Relaxed structures from a DFT study of interstitial N in Ga2O3 (C2/m)

They can include metastable forms and reference structures, such as a clean host or a free molecule. Learned potentials proposed many of the starting structures, and made any amorphous part.

A periodic cell (Ga68NO102, net moment 1 μB), relaxed in HSE06:
171
Lattice="-3.3507 -4.5598 -11.2842 -1.3888 -12.1593 5.641 -10.8679 6.0797 -5.6454" pbc="T T T"
Ga -13.518 1.528 -15.273
O -13.079 -4.559 -13.5
O -13.077 -1.525 -13.495
O -13.051 1.52 -13.506
Ga -10.181 -3.056 -12.945
Ga -10.208 -0.027 -12.949
O -9.192 -4.576 -12.657
O -9.198 -1.535 -12.653
Ga -13.41 -6.077 -12.348
Ga -13.423 -3.043 -12.337
Ga -13.41 -0.002 -12.349
O -11.529 -6.078 -11.664
O -5.39 -4.562 -11.658
O -11.525 -3.049 -11.653
O -11.539 -0.021 -11.649
O -13.573 -7.608 -10.934
O -7.435 -6.096 -10.929
O -13.577 -4.559 -10.932
O -7.446 -3.048 -10.928
O -13.582 -1.529 -10.934
Ga -5.531 -6.073 -10.267
Ga -11.683 -4.557 -10.253
Ga -11.713 -10.652 -10.235
Ga -11.717 -7.587 -10.244
Ga -5.552 -3.038 -10.244
Ga -11.696 -1.524 -10.248
Ga -11.689 1.519 -10.25
Ga -8.888 -9.119 -10.105
O -9.811 -7.575 -9.948
O -3.618 -6.065 -9.94
O -9.769 -4.574 -9.915
O -9.781 -1.527 -9.916
O -9.789 1.512 -9.893
Ga -8.762 -6.091 -9.617
Ga -8.792 -3.046 -9.635
Ga -8.808 -0.007 -9.597
O -12.043 -12.17 -9.081
O -12.022 -9.118 -9.088
O -5.771 -7.578 -9.114
O -12.048 -6.067 -9.092
O -5.891 -4.559 -9.096
O -12.028 -3.041 -9.089
O -5.886 -1.522 -9.083
O -12.027 -0.004 -9.095
O -12.022 3.041 -9.092
O -7.784 -9.126 -8.632
O -8.318 -3.025 -7.865
O -8.34 -12.183 -7.825
O -8.342 -6.061 -7.837
O -8.316 0.005 -7.838
N -8.467 -9.124 -7.528
Ga -5.442 -10.652 -7.302
Ga -11.571 -9.121 -7.308
Ga -5.442 -7.591 -7.309
Ga -11.604 -6.054 -7.316
Ga -5.439 -4.557 -7.323
Ga -11.57 -3.029 -7.316
Ga -5.433 -1.52 -7.309
Ga -11.544 0.005 -7.329
Ga -11.539 3.042 -7.325
O -4.449 -12.173 -7.01
O -10.641 -10.668 -6.98
O -4.468 -9.121 -7.011
O -10.645 -7.57 -6.987
O -4.45 -6.07 -7.018
O -10.587 -4.55 -7.021
O -4.444 -3.041 -7.027
O -10.566 -1.519 -7.038
O -10.559 1.521 -7.036
O -10.564 4.567 -7.03
Ga -8.671 -13.714 -6.697
Ga -8.669 -4.529 -6.711
Ga -2.53 -3.04 -6.704
Ga -8.662 -1.513 -6.694
Ga -8.659 1.519 -6.664
Ga -8.737 -10.745 -6.562
Ga -8.743 -7.499 -6.573
O -6.783 -13.69 -6.007
O -6.764 -10.669 -5.977
O -12.914 -9.118 -6.009
O -6.766 -7.578 -5.986
O -12.926 -6.061 -6.003
O -6.78 -4.556 -6.024
O -6.775 -1.52 -6.012
O -6.769 1.52 -5.99
O -8.846 -6.062 -5.257
O -2.695 -4.558 -5.318
O -8.827 -3.042 -5.3
O -2.705 -1.518 -5.29
O -8.823 -0.005 -5.279
O -8.822 3.041 -5.269
O -8.843 -12.185 -5.245
O -8.839 -9.12 -5.131
Ga -6.919 -12.161 -4.584
Ga -6.964 -9.121 -4.567
Ga -13.079 -7.6 -4.606
Ga -6.923 -6.086 -4.608
Ga -6.939 -3.033 -4.625
Ga -6.944 -0.001 -4.589
Ga -6.935 3.037 -4.591
O -5.029 -15.196 -4.278
O -5.016 -12.165 -4.262
O -5.043 -9.127 -4.265
O -5.025 -6.076 -4.281
O -11.165 -4.563 -4.272
O -5.034 -3.031 -4.293
O -11.134 -1.542 -4.303
O -5.036 0.009 -4.274
O -11.131 1.519 -4.316
O -11.177 -7.6 -4.25
Ga -4.038 -13.682 -3.981
Ga -4.042 -10.637 -3.98
Ga -4.057 -7.609 -4.001
Ga -10.194 -6.083 -3.96
Ga -4.041 -4.552 -4.047
Ga -10.159 -3.054 -3.991
Ga -4.049 -1.51 -4.006
Ga -10.179 -0.009 -3.991
Ga -10.174 3.044 -3.986
Ga -10.205 -9.125 -3.919
O -7.294 -4.556 -3.478
O -7.262 -10.657 -3.415
O -7.253 -7.577 -3.417
O -7.278 -1.529 -3.441
O -7.281 1.516 -3.434
O -3.527 -4.558 -2.306
O -3.575 -13.677 -2.209
O -3.591 -10.634 -2.202
O -9.713 -9.121 -2.166
O -3.588 -7.614 -2.227
O -9.702 -6.078 -2.201
O -9.705 -3.045 -2.215
O -3.585 -1.51 -2.233
O -3.59 1.5 -2.208
Ga -6.851 -4.559 -1.719
Ga -6.823 -1.538 -1.663
Ga -6.818 -10.637 -1.646
Ga -6.812 -7.582 -1.643
O -5.836 -12.163 -1.365
O -5.839 -9.111 -1.355
O -5.823 -6.049 -1.369
O -11.965 -4.563 -1.383
O -5.827 -3.062 -1.385
Ga -3.87 -6.072 -1.139
Ga -10.054 -4.558 -1.055
Ga -3.871 -3.048 -1.14
Ga -3.931 -12.155 -1.049
Ga -3.932 -9.115 -1.038
Ga -10.049 -7.599 -1.035
Ga -3.933 -0.015 -1.043
O -2.041 -9.115 -0.37
O -8.166 -7.597 -0.36
O -2.015 -6.089 -0.398
O -8.152 -4.556 -0.377
O -2.014 -3.027 -0.399
O -4.03 -4.557 0.158
O -4.099 -10.629 0.364
O -4.082 -7.581 0.363
O -10.216 -6.069 0.354
Ga -2.212 -10.64 1.049
Ga -2.182 -7.61 1.023
Ga -2.175 -4.561 1.033
O -6.458 -6.102 1.348
O -6.414 -9.102 1.386
Ga -5.438 -10.63 1.661
Ga -5.406 -7.585 1.679
O -2.553 -12.16 2.202
O -2.545 -9.121 2.2
O -2.414 -6.104 2.174
Ga -2.086 -12.161 3.972
Ga -2.091 -9.125 3.976

A periodic cell (Ga68NO102, charge +1, net moment 2 μB), relaxed in HSE06:
171
Lattice="-3.3507 -4.5598 -11.2842 -1.3888 -12.1593 5.641 -10.8679 6.0797 -5.6454" pbc="T T T"
Ga -13.542 1.525 -15.274
O -13.016 -4.594 -13.503
O -13.088 -1.533 -13.495
O -13.073 1.52 -13.505
Ga -10.168 -3.023 -12.969
Ga -10.164 0.01 -12.952
O -9.206 -4.552 -12.697
O -9.182 -1.509 -12.666
Ga -13.388 -6.102 -12.332
Ga -13.322 -3.084 -12.341
Ga -13.37 0.009 -12.341
O -5.379 -4.489 -11.739
O -11.497 -3.027 -11.655
O -11.513 -0.002 -11.66
O -11.502 -6.091 -11.648
O -7.468 -5.998 -11.004
O -13.557 -7.604 -10.93
O -13.532 -4.581 -10.915
O -7.437 -3.011 -10.946
O -13.582 -1.516 -10.934
Ga -5.513 -5.882 -10.454
Ga -5.556 -2.957 -10.252
Ga -11.67 -1.519 -10.254
Ga -11.689 -10.641 -10.232
Ga -11.668 -7.602 -10.243
Ga -11.673 -4.569 -10.226
Ga -11.688 1.524 -10.247
O -9.746 -7.595 -9.936
O -3.697 -6.088 -9.883
O -9.768 -4.535 -9.934
O -9.765 -1.507 -9.92
O -9.782 1.52 -9.911
Ga -8.788 -9.124 -9.619
Ga -8.79 -6.055 -9.646
Ga -8.77 -3.022 -9.638
Ga -8.774 0.01 -9.633
O -12.03 -12.157 -9.077
O -12.012 -9.117 -9.085
O -6.495 -7.064 -9.061
O -11.997 -6.088 -9.081
O -5.875 -4.502 -9.139
O -12.028 -3.031 -9.092
O -5.897 -1.476 -9.084
O -12.036 -0.004 -9.103
O -12.04 3.036 -9.075
N -5.861 -8.041 -8.699
O -8.316 -12.141 -7.853
O -8.312 -3.036 -7.862
O -8.336 0.01 -7.854
O -8.338 -9.097 -7.84
O -8.424 -6.056 -7.838
Ga -11.534 -0.012 -7.351
Ga -5.438 -10.682 -7.317
Ga -11.575 -9.12 -7.307
Ga -11.556 -6.076 -7.306
Ga -5.462 -4.573 -7.347
Ga -11.57 -3.035 -7.317
Ga -5.432 -1.521 -7.312
Ga -11.58 3.041 -7.306
O -4.43 -12.185 -7.027
O -10.574 -10.63 -7.014
O -10.596 -7.604 -6.996
O -4.43 -6.08 -7.028
O -10.591 -4.546 -7.008
O -4.463 -3.057 -7.039
O -10.567 -1.527 -7.03
O -10.598 1.523 -7.001
O -10.6 4.558 -6.992
O -4.352 -9.245 -6.911
Ga -5.217 -7.68 -6.812
Ga -8.664 -13.66 -6.704
Ga -8.663 -10.624 -6.686
Ga -8.697 -7.585 -6.679
Ga -8.679 -4.543 -6.687
Ga -2.554 -3.04 -6.699
Ga -8.654 -1.519 -6.706
Ga -8.671 1.521 -6.689
O -6.772 -13.657 -6.018
O -6.771 -10.619 -6.014
O -12.918 -9.127 -6.011
O -12.913 -6.084 -6.025
O -6.777 -4.581 -6.023
O -6.774 -1.521 -6.017
O -6.784 1.525 -6.006
O -6.787 -7.597 -5.915
O -8.823 -12.138 -5.288
O -8.836 -9.11 -5.267
O -8.833 -6.088 -5.268
O -2.702 -4.563 -5.285
O -8.819 -3.05 -5.292
O -2.708 -1.529 -5.301
O -8.827 -0.003 -5.293
O -8.85 3.044 -5.278
Ga -6.933 -12.127 -4.608
Ga -13.082 -7.615 -4.621
Ga -6.963 -6.071 -4.554
Ga -6.932 -3.039 -4.616
Ga -6.94 0.002 -4.604
Ga -6.949 3.046 -4.595
Ga -6.976 -9.106 -4.535
O -5.032 -15.184 -4.295
O -5.023 -12.142 -4.288
O -5.029 -9.086 -4.276
O -11.178 -7.605 -4.262
O -5.02 -6.096 -4.276
O -11.157 -4.573 -4.272
O -5.026 -3.047 -4.28
O -11.144 -1.547 -4.285
O -5.029 0 -4.279
O -11.154 1.49 -4.262
Ga -4.037 -13.667 -3.996
Ga -4.035 -10.62 -4.004
Ga -10.187 -9.121 -3.977
Ga -10.177 -6.094 -3.978
Ga -4.038 -4.563 -3.981
Ga -10.153 -3.063 -3.984
Ga -4.041 -1.522 -3.999
Ga -10.146 -0.035 -3.983
Ga -10.187 3.034 -3.984
Ga -4 -7.594 -3.932
O -7.281 -1.524 -3.457
O -7.294 1.527 -3.45
O -7.284 -10.631 -3.428
O -7.306 -7.586 -3.392
O -7.277 -4.549 -3.437
O -3.592 -13.684 -2.22
O -3.587 -10.633 -2.224
O -9.733 -9.12 -2.201
O -3.564 -7.605 -2.177
O -9.725 -6.093 -2.202
O -3.586 -4.556 -2.193
O -9.687 -3.056 -2.213
O -3.567 -1.521 -2.227
O -3.598 1.543 -2.233
Ga -6.825 -10.642 -1.652
Ga -6.828 -4.555 -1.66
Ga -6.836 -1.519 -1.681
Ga -6.83 -7.598 -1.629
O -5.836 -12.16 -1.378
O -5.838 -9.119 -1.374
O -5.835 -6.075 -1.369
O -11.946 -4.562 -1.389
O -5.838 -3.037 -1.381
Ga -3.925 -12.161 -1.073
Ga -3.942 -3.022 -1.056
Ga -3.961 0.031 -1.111
Ga -3.933 -9.136 -1.042
Ga -10.063 -7.604 -1.042
Ga -3.94 -6.09 -1.048
Ga -10.043 -4.566 -1.049
O -2.037 -9.132 -0.364
O -2.022 -6.118 -0.412
O -8.164 -4.572 -0.362
O -8.178 -7.601 -0.349
O -2.035 -3.023 -0.286
O -4.093 -10.642 0.342
O -4.084 -7.602 0.362
O -10.232 -6.088 0.365
O -4.051 -4.557 0.391
Ga -2.133 -4.74 0.918
Ga -2.197 -10.666 1.02
Ga -2.192 -7.682 1.047
O -6.423 -9.111 1.36
O -6.416 -6.08 1.365
Ga -5.436 -10.633 1.633
Ga -5.427 -7.599 1.66
O -2.554 -12.173 2.171
O -2.55 -9.167 2.204
O -2.505 -6.159 2.183
Ga -2.048 -12.148 3.915
Ga -2.076 -9.135 3.973

A periodic cell (Ga68NO102, charge -1), relaxed in HSE06:
171
Lattice="-3.3507 -4.5598 -11.2842 -1.3888 -12.1593 5.641 -10.8679 6.0797 -5.6454" pbc="T T T"
Ga -13.598 -1.546 -15.259
Ga -13.55 1.514 -15.273
O -13.007 -4.596 -13.484
O -13.097 -1.536 -13.488
O -13.076 1.508 -13.502
Ga -10.208 -3.009 -12.983
Ga -10.191 0.01 -12.946
O -9.204 -1.507 -12.674
Ga -13.374 -6.099 -12.313
Ga -13.36 -3.077 -12.317
Ga -13.418 -0.007 -12.329
O -5.382 -4.498 -11.703
O -11.479 -6.095 -11.643
O -11.503 -3.034 -11.646
O -11.53 -0.004 -11.65
O -7.563 -5.922 -11.174
O -7.444 -2.978 -10.955
O -13.532 -7.605 -10.919
O -13.508 -4.59 -10.896
O -13.563 -1.518 -10.904
Ga -5.574 -5.952 -10.391
Ga -5.552 -2.971 -10.267
Ga -11.668 -10.632 -10.226
Ga -11.615 -7.596 -10.231
Ga -11.61 -4.586 -10.22
Ga -11.676 -1.521 -10.235
Ga -11.688 1.516 -10.243
O -9.711 -7.596 -9.923
O -3.701 -6.081 -9.899
O -9.707 -4.605 -9.907
O -9.766 -1.526 -9.919
O -9.778 1.514 -9.909
Ga -8.735 -9.117 -9.615
Ga -8.601 -6.136 -9.61
Ga -8.773 -3.058 -9.642
Ga -8.782 -0.005 -9.63
O -6.686 -6.985 -9.321
O -12.031 -12.148 -9.077
O -11.996 -9.11 -9.077
O -11.987 -6.092 -9.068
O -5.893 -4.452 -9.122
O -11.994 -3.048 -9.085
O -5.885 -1.472 -9.094
O -12.021 -0.001 -9.079
O -12.025 3.037 -9.093
N -5.901 -8.053 -8.83
O -8.335 -3.025 -7.856
O -8.333 0.015 -7.855
O -8.34 -12.153 -7.844
O -8.414 -9.12 -7.812
O -8.49 -6.042 -7.763
Ga -5.423 -10.664 -7.302
Ga -11.556 -9.117 -7.301
Ga -11.525 -6.071 -7.299
Ga -5.457 -4.574 -7.346
Ga -11.567 -3.018 -7.307
Ga -5.425 -1.524 -7.323
Ga -11.563 0.014 -7.304
Ga -11.592 3.054 -7.312
Ga -5.353 -7.683 -7.148
O -4.415 -12.183 -6.999
O -10.594 -10.644 -6.992
O -10.596 -7.605 -6.955
O -4.459 -6.075 -6.976
O -10.605 -4.526 -6.965
O -4.45 -3.051 -7.038
O -10.576 -1.503 -7.017
O -10.589 1.54 -7.026
O -10.587 4.565 -7.009
O -4.373 -9.223 -6.867
Ga -8.679 -13.663 -6.692
Ga -8.676 -10.634 -6.677
Ga -8.671 -7.59 -6.662
Ga -8.687 -4.533 -6.666
Ga -2.543 -3.046 -6.706
Ga -8.657 -1.511 -6.709
Ga -8.681 1.527 -6.683
O -6.765 -13.653 -6.022
O -6.773 -10.633 -6.004
O -12.914 -9.128 -6.016
O -12.898 -6.082 -6.017
O -6.779 -4.562 -6.019
O -6.768 -1.521 -6.028
O -6.788 1.529 -6.015
O -6.776 -7.595 -5.921
O -8.83 -12.143 -5.283
O -8.832 -9.123 -5.251
O -2.701 -4.559 -5.282
O -8.819 -3.045 -5.282
O -2.697 -1.521 -5.319
O -8.813 -0.018 -5.299
O -8.867 3.052 -5.268
O -8.829 -6.084 -5.227
Ga -6.924 -12.126 -4.611
Ga -6.947 -9.102 -4.566
Ga -13.071 -7.613 -4.617
Ga -6.948 -6.085 -4.576
Ga -6.931 -3.046 -4.615
Ga -6.941 0.001 -4.611
Ga -6.966 3.054 -4.599
O -5.018 -15.18 -4.293
O -5.008 -12.144 -4.276
O -5.026 -3.042 -4.306
O -11.126 -1.566 -4.273
O -5.035 0.015 -4.312
O -11.111 1.438 -4.301
O -5.025 -9.111 -4.222
O -11.169 -7.612 -4.243
O -5.028 -6.08 -4.245
O -11.151 -4.584 -4.248
Ga -4.02 -13.67 -3.997
Ga -4.012 -10.627 -3.991
Ga -10.178 -9.129 -3.967
Ga -4.03 -7.592 -3.955
Ga -10.167 -6.103 -3.951
Ga -4.04 -4.556 -3.982
Ga -10.144 -3.078 -3.967
Ga -4.048 -1.513 -4.041
Ga -10.125 -0.055 -3.971
O -7.275 -1.524 -3.46
O -7.318 1.534 -3.468
O -7.28 -10.63 -3.434
O -7.297 -7.599 -3.395
O -7.274 -4.556 -3.439
O -3.551 -1.497 -2.299
O -3.577 -13.683 -2.222
O -3.571 -10.631 -2.209
O -9.722 -9.117 -2.193
O -3.567 -7.593 -2.186
O -9.711 -6.092 -2.179
O -3.572 -4.546 -2.213
O -9.677 -3.06 -2.197
O -3.592 1.556 -2.243
Ga -6.828 -10.644 -1.661
Ga -6.813 -4.562 -1.665
Ga -6.81 -1.514 -1.678
Ga -6.828 -7.604 -1.634
O -5.873 0.043 -1.48
O -5.829 -12.16 -1.387
O -5.84 -9.127 -1.36
O -5.836 -6.087 -1.373
O -11.942 -4.562 -1.379
O -5.827 -3.041 -1.421
Ga -3.913 -12.16 -1.071
Ga -3.917 -2.991 -1.076
Ga -3.965 0.037 -1.149
Ga -3.931 -9.119 -1.042
Ga -10.068 -7.604 -1.024
Ga -3.927 -6.064 -1.036
Ga -10.035 -4.565 -1.028
O -2.035 -9.126 -0.359
O -2.029 -6.096 -0.357
O -8.145 -4.572 -0.356
O -2.058 -2.984 -0.375
O -8.175 -7.603 -0.345
O -4.087 -10.647 0.347
O -4.091 -4.6 0.329
O -4.091 -7.628 0.363
O -10.223 -6.08 0.378
Ga -2.191 -10.671 1.032
Ga -2.183 -7.677 1.046
Ga -2.189 -4.689 1.08
O -6.435 -9.108 1.364
O -6.405 -6.074 1.377
Ga -5.439 -10.624 1.626
Ga -5.428 -7.597 1.662
O -2.541 -12.176 2.185
O -2.535 -9.179 2.207
O -2.522 -6.246 2.222
Ga -2.066 -12.148 3.948
Ga -2.064 -9.125 3.974

A periodic cell (Ga68NO102, net moment 1 μB), relaxed in HSE06:
171
Lattice="-3.3507 -4.5598 -11.2842 -1.3888 -12.1593 5.641 -10.8679 6.0797 -5.6454" pbc="T T T"
Ga -13.527 -1.503 -15.269
Ga -13.496 1.548 -15.26
O -13.074 -4.556 -13.496
O -13.071 -1.513 -13.494
O -13.056 1.529 -13.484
Ga -10.193 -0.013 -12.953
Ga -10.184 -3.045 -12.945
O -9.196 -4.563 -12.652
O -9.194 -1.525 -12.658
Ga -13.431 -6.065 -12.34
Ga -13.424 -3.036 -12.34
Ga -13.416 0 -12.335
O -11.531 -6.071 -11.655
O -5.383 -4.553 -11.657
O -11.526 -3.041 -11.65
O -11.525 -0.002 -11.652
O -13.575 -7.595 -10.925
O -7.434 -6.075 -10.921
O -13.573 -4.558 -10.922
O -7.444 -3.043 -10.925
O -13.571 -1.519 -10.922
Ga -11.704 -7.586 -10.255
Ga -5.503 -6.032 -10.279
Ga -11.695 -10.649 -10.25
Ga -11.685 -4.561 -10.247
Ga -5.547 -3.022 -10.238
Ga -11.691 -1.526 -10.245
Ga -11.684 1.515 -10.247
O -3.588 -6.039 -9.957
O -9.797 -7.568 -9.947
O -9.768 -4.565 -9.903
O -9.78 -1.528 -9.914
O -9.769 1.518 -9.922
Ga -8.866 -9.115 -9.74
Ga -8.768 -6.079 -9.617
Ga -8.784 -3.042 -9.628
Ga -8.805 -0.009 -9.6
O -12.037 -12.164 -9.083
O -12.014 -9.118 -9.092
O -5.706 -7.504 -9.143
O -12.031 -6.078 -9.081
O -5.883 -4.536 -9.088
O -12.025 -3.046 -9.084
O -5.897 -1.512 -9.073
O -12.02 -0.002 -9.092
O -12.016 3.037 -9.094
O -6.985 -9.149 -7.955
N -8.283 -9.248 -7.898
O -8.318 -3.037 -7.855
O -8.323 -12.183 -7.835
O -8.329 -6.108 -7.831
O -8.322 -0.001 -7.84
Ga -5.438 -13.666 -7.304
Ga -5.493 -10.606 -7.299
Ga -11.588 -9.128 -7.313
Ga -5.459 -7.599 -7.321
Ga -11.562 -6.083 -7.313
Ga -5.431 -4.558 -7.313
Ga -11.555 -3.045 -7.315
Ga -5.435 -1.515 -7.3
Ga -11.559 0 -7.319
Ga -11.556 3.037 -7.321
O -4.475 -12.138 -6.996
O -10.597 -10.646 -7.024
O -4.453 -9.109 -6.996
O -10.565 -7.619 -7.038
O -4.456 -6.076 -6.998
O -10.567 -4.567 -7.02
O -4.448 -3.035 -7.014
O -10.569 -1.523 -7.037
O -10.565 1.518 -7.042
O -10.568 4.561 -7.041
Ga -8.666 -13.707 -6.692
Ga -8.654 -4.545 -6.697
Ga -2.542 -3.036 -6.682
Ga -8.664 -1.518 -6.685
Ga -8.665 1.518 -6.675
Ga -8.715 -10.716 -6.595
Ga -8.711 -7.531 -6.552
O -6.782 -13.69 -6
O -12.907 -9.116 -6.008
O -6.792 -7.557 -5.971
O -12.896 -6.084 -6.01
O -6.776 -4.56 -6.012
O -6.775 -1.521 -6.004
O -6.777 1.519 -5.992
O -6.792 -10.697 -5.925
O -8.856 -12.177 -5.26
O -8.839 -9.096 -5.253
O -8.845 -6.06 -5.252
O -2.7 -4.555 -5.281
O -8.816 -3.05 -5.29
O -2.701 -1.516 -5.278
O -8.826 -0.005 -5.28
O -8.825 3.043 -5.281
Ga -6.934 -12.155 -4.574
Ga -6.942 -9.126 -4.562
Ga -13.073 -7.601 -4.602
Ga -6.921 -6.076 -4.584
Ga -6.932 -3.038 -4.605
Ga -6.947 -0.002 -4.588
Ga -6.943 3.035 -4.592
O -5.023 -15.185 -4.266
O -5.035 -9.119 -4.257
O -11.157 -7.6 -4.284
O -5.021 -6.075 -4.256
O -11.156 -4.559 -4.272
O -5.026 -3.039 -4.274
O -11.114 -1.547 -4.315
O -5.034 0 -4.271
O -11.127 1.527 -4.313
O -5.027 -12.156 -4.239
Ga -4.037 -13.67 -3.971
Ga -4.039 -10.636 -3.977
Ga -10.186 -9.121 -3.955
Ga -4.041 -7.601 -3.981
Ga -10.19 -6.078 -3.955
Ga -4.034 -4.556 -3.98
Ga -10.146 -3.053 -3.982
Ga -4.044 -1.517 -3.982
Ga -10.182 -0.004 -3.986
O -7.302 -10.637 -3.406
O -7.278 -7.593 -3.42
O -7.28 -4.556 -3.443
O -7.281 -1.527 -3.436
O -7.286 1.518 -3.434
O -3.573 -13.679 -2.198
O -3.582 -10.636 -2.2
O -9.711 -9.122 -2.195
O -3.585 -7.605 -2.206
O -9.711 -6.079 -2.196
O -3.584 -4.557 -2.209
O -9.718 -3.035 -2.203
O -3.587 -1.515 -2.21
O -3.587 1.504 -2.208
Ga -6.821 -4.556 -1.672
Ga -6.83 -1.526 -1.659
Ga -6.824 -10.637 -1.642
Ga -6.816 -7.593 -1.647
O -5.834 -12.158 -1.365
O -5.835 -9.117 -1.359
O -5.827 -6.07 -1.366
O -11.965 -4.552 -1.376
O -5.83 -3.04 -1.373
Ga -3.905 -6.081 -1.053
Ga -3.908 -3.036 -1.052
Ga -3.922 -12.156 -1.047
Ga -3.925 -9.118 -1.044
Ga -10.054 -7.604 -1.039
Ga -10.055 -4.553 -1.047
Ga -3.934 -0.008 -1.045
O -2.03 -9.127 -0.37
O -8.168 -7.602 -0.364
O -2.033 -6.079 -0.395
O -8.16 -4.551 -0.371
O -2.032 -3.034 -0.398
O -4.085 -10.643 0.364
O -4.081 -7.6 0.366
O -10.207 -6.062 0.356
O -4.075 -4.551 0.369
Ga -2.161 -7.631 1.014
Ga -2.2 -10.644 1.051
Ga -2.179 -4.548 1.058
O -6.442 -6.111 1.342
O -6.418 -9.122 1.378
Ga -5.431 -10.643 1.659
Ga -5.418 -7.609 1.669
O -2.368 -6.146 2.147
O -2.536 -12.164 2.202
O -2.534 -9.13 2.202
Ga -2.076 -12.155 3.975
